Relaxed structures: Al0.0625Ga0.9375As0.5625Sb0.4375/In0.5Al0.5As on InP(001)

Each layer is strained to the substrate's lattice, and an alloy is one quasirandom cell.

A superlattice of the two layers (Al14As39Ga22In12Sb9), relaxed in r2SCAN:
96
Lattice="8.3226 0 0 0 8.3226 0 0 0 35.0229" pbc="T T T"
Ga 4.187 0.012 0.783
Ga 4.269 4.157 0.767
Ga 8.212 4.183 0.767
Al 8.301 8.307 0.796
As 2.093 8.319 2.145
As 6.234 0.008 2.184
Sb 2.087 4.171 2.212
As 6.232 4.15 2.248
Ga 6.237 2.043 3.623
Ga 6.17 6.274 3.571
Ga 2.17 6.367 3.631
Ga 2.084 1.965 3.651
As 4.165 2.034 5.019
As 8.319 2.011 5.027
As 4.18 6.3 5.037
Sb 8.319 6.284 5.091
Ga 4.16 4.161 6.315
Ga 0.006 4.025 6.427
Ga 4.174 0.017 6.499
Ga 8.314 0.111 6.609
As 2.113 0.047 7.945
As 6.211 0.05 7.934
Sb 2.119 4.133 7.944
Sb 6.209 4.131 7.94
Ga 6.242 6.368 9.344
Ga 2.08 6.351 9.368
Ga 2.19 1.99 9.478
Ga 6.139 1.971 9.459
As 4.18 2.01 10.935
Sb 8.311 2.028 10.949
Sb 4.175 6.296 10.932
Sb 8.307 6.313 10.95
Ga 4.243 4.044 12.312
Ga 8.215 4.164 12.447
Ga 4.163 0.104 12.497
Al 0.003 0.016 12.641
As 6.175 4.131 13.845
As 6.198 0.04 13.927
Sb 2.124 4.133 13.852
As 2.128 0.058 13.951
Ga 6.111 6.231 15.215
Ga 6.211 2.102 15.332
Ga 2.23 6.323 15.295
Ga 2.105 2.035 15.444
Sb 8.311 6.173 16.643
As 8.283 2.148 16.73
As 4.199 2.071 16.816
As 4.192 6.255 16.775
Al 8.301 4.085 18.228
Al 4.178 4.17 18.157
Al 4.201 8.312 18.191
In 8.27 0.055 18.297
As 2.097 4.14 19.504
As 2.211 0.009 19.626
As 6.22 4.235 19.592
As 6.093 8.238 19.757
In 2.119 6.2 21.14
Al 6.203 6.192 21.125
In 2.147 2.114 21.173
In 6.182 2.123 21.184
As 8.21 6.23 22.54
As 0.005 2.075 22.67
As 4.278 6.116 22.665
As 4.161 2.183 22.835
Al 4.193 4.199 24.211
In 8.283 4.193 24.195
In 4.198 8.265 24.206
In 8.279 8.275 24.19
As 2.183 4.276 25.615
As 6.129 4.163 25.735
As 2.074 8.209 25.732
As 6.242 8.318 25.851
In 2.118 2.117 27.134
Al 6.207 2.113 27.148
Al 2.113 6.203 27.13
Al 6.209 6.207 27.143
As 0.002 6.113 28.431
As 8.217 2.195 28.552
As 4.159 6.233 28.56
As 4.271 2.082 28.675
In 8.299 8.276 29.932
Al 4.191 4.193 29.992
Al 8.289 4.197 29.973
Al 4.183 8.285 29.981
As 2.072 4.17 31.283
As 6.246 4.283 31.4
As 6.153 8.195 31.445
As 2.167 8.315 31.373
In 2.08 2.11 32.906
In 6.246 2.079 32.86
In 2.096 6.213 32.935
Al 6.227 6.239 32.924
As 4.272 6.238 34.428
As 8.212 6.255 34.401
As 4.186 2.086 34.456
As 8.301 2.074 34.48
